Relaxed structures: Pnma TiSi(001) on P21/c Ba2Bi2O5(100)

4 cells of TiSi(001) on 2 of Ba2Bi2O5(100), with [1-10] along [010]; the film is strained by +1.7% and −4.5% in the plane and +0.9% along its normal. The learned potential PET-MAD placed the film on the substrate, for up to three pairs of terminations. DFT then relaxed up to 6 Å on each side of the interface, with the rest of the substrate held and the rest of the film rigid, and the same atoms of each slab alone.

The interface (24 Ba, 24 Bi, 60 O, 40 Si and 40 Ti atoms), relaxed in r2SCAN+rVV10:
188
Lattice="0 7.5427 0 -12.1399 0 0 0 0 48" pbc="T T F"
O -10.336 7.068 7.015
O -4.266 7.068 7.015
Bi -8.313 6.725 7.419
Bi -2.243 6.725 7.419
Bi -11.16 4.936 7.569
Bi -5.09 4.936 7.569
O -9.311 5.273 8.683
O -3.241 5.273 8.683
O -8.255 0.668 8.836
O -2.185 0.668 8.836
O -11.282 3.203 8.849
O -5.212 3.203 8.849
O -6.393 5.824 8.932
O -0.323 5.824 8.932
Ba -11.044 0.698 9.206
Ba -4.974 0.698 9.206
Ba -7.888 3.17 9.342
Ba -1.819 3.17 9.342
Ba -10.939 4.37 11.192
Ba -4.869 4.37 11.192
Ba -7.891 6.971 11.158
Ba -1.821 6.971 11.158
O -6.407 1.786 11.572
O -0.337 1.786 11.572
O -9.427 2.034 11.61
O -3.357 2.034 11.61
O -7.741 4.449 11.617
O -1.671 4.449 11.617
O -10.719 6.91 11.562
O -4.649 6.91 11.562
Bi -10.626 0.923 12.925
Bi -4.556 0.923 12.925
Bi -7.591 2.849 12.925
Bi -1.521 2.849 12.925
O -8.772 0 13.842
O -2.702 0 13.842
O -11.807 3.771 13.842
O -5.737 3.771 13.842
Bi -9.954 4.694 14.758
Bi -3.883 4.694 14.758
Bi -6.918 6.62 14.758
Bi -0.848 6.62 14.758
O -6.802 0.665 16.081
O -0.732 0.665 16.081
O -9.837 3.107 16.081
O -3.767 3.107 16.081
O -8.121 5.541 16.099
O -2.051 5.541 16.099
O -11.156 5.773 16.099
O -5.086 5.773 16.099
Ba -9.644 0.582 16.486
Ba -3.574 0.582 16.486
Ba -6.609 3.19 16.486
Ba -0.539 3.19 16.486
Ba -9.585 4.353 18.411
Ba -3.514 4.353 18.411
Ba -6.55 6.961 18.411
Ba -0.48 6.961 18.411
O -11.107 1.77 18.798
O -5.037 1.77 18.798
O -8.072 2.001 18.798
O -2.002 2.001 18.798
O -6.356 4.436 18.816
O -0.286 4.436 18.816
O -9.391 6.878 18.816
O -3.321 6.878 18.816
Bi -9.275 0.923 20.139
Bi -3.205 0.923 20.139
Bi -6.24 2.849 20.139
Bi -0.17 2.849 20.139
O -7.421 0 21.056
O -1.351 0 21.056
O -10.456 3.771 21.056
O -4.386 3.771 21.056
Bi -8.602 4.694 21.972
Bi -2.532 4.694 21.972
Bi -11.637 6.62 21.972
Bi -5.567 6.62 21.972
O -11.511 0.648 23.297
O -5.419 0.632 23.328
O -8.396 3.1 23.26
O -2.395 3.128 23.327
O -0.717 5.543 23.271
O -6.796 5.568 23.314
O -9.816 5.737 23.33
O -3.748 5.765 23.28
Ba -11.374 3.19 23.639
Ba -5.307 3.187 23.61
Ba -8.312 0.596 23.719
Ba -2.299 0.555 23.663
Ba -8.364 4.38 25.631
Ba -11.27 6.992 25.605
Ba -2.235 4.344 25.687
O -9.881 1.931 25.84
Ba -5.405 6.892 25.767
O -4.932 4.34 25.863
O -1.779 6.848 25.887
O -11.298 4.483 25.96
O -6.774 1.945 26.133
O -8.271 6.932 26.103
O -3.68 1.609 26.159
O -0.695 2.01 26.155
Bi -11.23 2.861 27.211
Bi -2.237 0.681 27.331
Bi -5.326 2.964 27.351
Bi -8.282 0.933 27.507
O -3.917 6.658 27.93
O -7.103 4.303 27.954
Ti -7.527 4.839 29.608
Ti -4.425 6.772 29.637
Si -9.922 5.531 29.745
Si -6.845 7.38 29.731
Si -0.902 3.707 29.803
Ti -10.688 3.082 29.949
Ti -1.544 1.256 30.036
Si -3.891 1.737 29.969
Si -11.368 0.701 30.718
Si -8.387 2.608 30.808
Si -5.332 4.492 30.835
Si -2.254 6.389 30.846
Ti -8.998 0.009 31.065
Ti -6.022 1.884 31.102
Ti -2.959 3.807 31.115
Ti -12.013 5.722 31.072
Si -10.168 2.142 32.34
Ti -0.394 2.842 32.291
Si -7.136 4.058 32.316
Ti -9.513 4.708 32.283
Si -4.085 5.943 32.327
Ti -6.465 6.598 32.284
Si -1.006 0.283 32.376
Ti -3.393 0.922 32.37
Si -5.603 1.216 33.484
Ti -7.982 1.884 33.511
Si -2.571 3.111 33.496
Ti -4.963 3.766 33.515
Si -11.676 4.996 33.477
Ti -1.919 5.656 33.527
Si -8.628 6.871 33.468
Ti -10.999 7.536 33.537
Ti -1.43 1.006 34.812
Ti -10.529 2.892 34.797
Ti -7.494 4.772 34.796
Ti -4.463 6.66 34.8
Si -3.8 1.664 34.906
Si -0.765 3.55 34.906
Si -9.87 5.435 34.906
Si -6.835 7.321 34.906
Si -11.387 0.721 35.978
Si -8.352 2.607 35.978
Si -5.317 4.492 35.978
Si -2.282 6.378 35.978
Ti -9.013 0.066 36.067
Ti -5.978 1.952 36.067
Ti -2.943 3.837 36.067
Ti -12.048 5.723 36.067
Ti -3.425 0.918 37.337
Ti -0.39 2.804 37.337
Ti -9.495 4.69 37.337
Ti -6.46 6.576 37.337
Si -1.052 0.274 37.389
Si -10.157 2.16 37.389
Si -7.122 4.045 37.389
Si -4.087 5.931 37.389
Si -5.6 1.205 38.498
Ti -7.977 1.863 38.544
Si -2.565 3.091 38.498
Ti -4.942 3.749 38.544
Si -11.67 4.976 38.498
Ti -1.907 5.635 38.544
Si -8.635 6.862 38.498
Ti -11.012 7.52 38.544
Ti -1.436 0.978 39.788
Ti -10.541 2.864 39.788
Ti -7.506 4.75 39.788
Ti -4.471 6.636 39.788
Si -3.8 1.642 40.051
Si -0.765 3.527 40.051
Si -9.87 5.413 40.051
Si -6.835 7.299 40.051
Ti -9.117 0.241 40.908
Ti -6.082 2.127 40.908
Ti -3.047 4.013 40.908
Ti -0.012 5.899 40.908
Si -11.463 0.783 41.017
Si -8.428 2.669 41.017
Si -5.393 4.554 41.017
Si -2.358 6.44 41.017

The strained slab of Pnma TiSi(001) alone (40 Si and 40 Ti atoms), relaxed in r2SCAN+rVV10:
80
Lattice="0 7.5427 0 -12.1399 0 0 0 0 25.6" pbc="T T F"
Si -3.937 1.808 7.163
Si -0.902 3.694 7.163
Si -10.007 5.58 7.163
Si -6.972 7.465 7.163
Ti -1.585 1.275 7.285
Ti -10.69 3.161 7.285
Ti -7.655 5.047 7.285
Ti -4.62 6.932 7.285
Si -11.447 0.803 8.151
Si -8.412 2.689 8.151
Si -5.377 4.575 8.151
Si -2.342 6.46 8.151
Ti -9.069 0.089 8.444
Ti -6.034 1.975 8.444
Ti -2.999 3.861 8.444
Ti -12.104 5.746 8.444
Si -1.1 0.34 9.707
Ti -3.484 0.999 9.663
Si -10.205 2.225 9.707
Ti -0.449 2.885 9.663
Si -7.17 4.111 9.707
Ti -9.554 4.771 9.663
Si -4.135 5.997 9.707
Ti -6.519 6.656 9.663
Si -5.657 1.284 10.844
Si -2.622 3.17 10.844
Si -11.727 5.055 10.844
Si -8.692 6.941 10.844
Ti -11.069 0.053 10.874
Ti -8.034 1.939 10.874
Ti -5 3.825 10.874
Ti -1.964 5.71 10.874
Ti -1.479 1.064 12.159
Ti -10.584 2.949 12.159
Ti -7.549 4.835 12.159
Ti -4.514 6.721 12.159
Si -3.852 1.722 12.262
Si -0.817 3.608 12.262
Si -9.922 5.494 12.262
Si -6.887 7.379 12.262
Si -11.439 0.779 13.334
Si -8.404 2.665 13.334
Si -5.369 4.55 13.334
Si -2.334 6.436 13.334
Ti -9.065 0.124 13.423
Ti -6.03 2.01 13.423
Ti -2.995 3.896 13.423
Ti -12.1 5.781 13.423
Si -1.104 0.332 14.745
Ti -3.477 0.977 14.693
Si -10.209 2.218 14.745
Ti -0.442 2.862 14.693
Si -7.174 4.103 14.745
Ti -9.547 4.748 14.693
Si -4.139 5.989 14.745
Ti -6.512 6.634 14.693
Ti -11.064 0.036 15.9
Si -5.652 1.263 15.854
Ti -8.029 1.921 15.9
Si -2.617 3.149 15.854
Ti -4.994 3.807 15.9
Si -11.722 5.034 15.854
Ti -1.959 5.693 15.9
Si -8.687 6.92 15.854
Ti -1.488 1.037 17.144
Ti -10.593 2.922 17.144
Ti -7.558 4.808 17.144
Ti -4.523 6.694 17.144
Si -3.852 1.7 17.407
Si -0.817 3.585 17.407
Si -9.922 5.471 17.407
Si -6.887 7.357 17.407
Ti -9.169 0.299 18.264
Ti -6.134 2.185 18.264
Ti -3.099 4.071 18.264
Ti -0.064 5.957 18.264
Si -11.515 0.841 18.373
Si -8.48 2.727 18.373
Si -5.445 4.613 18.373
Si -2.41 6.498 18.373
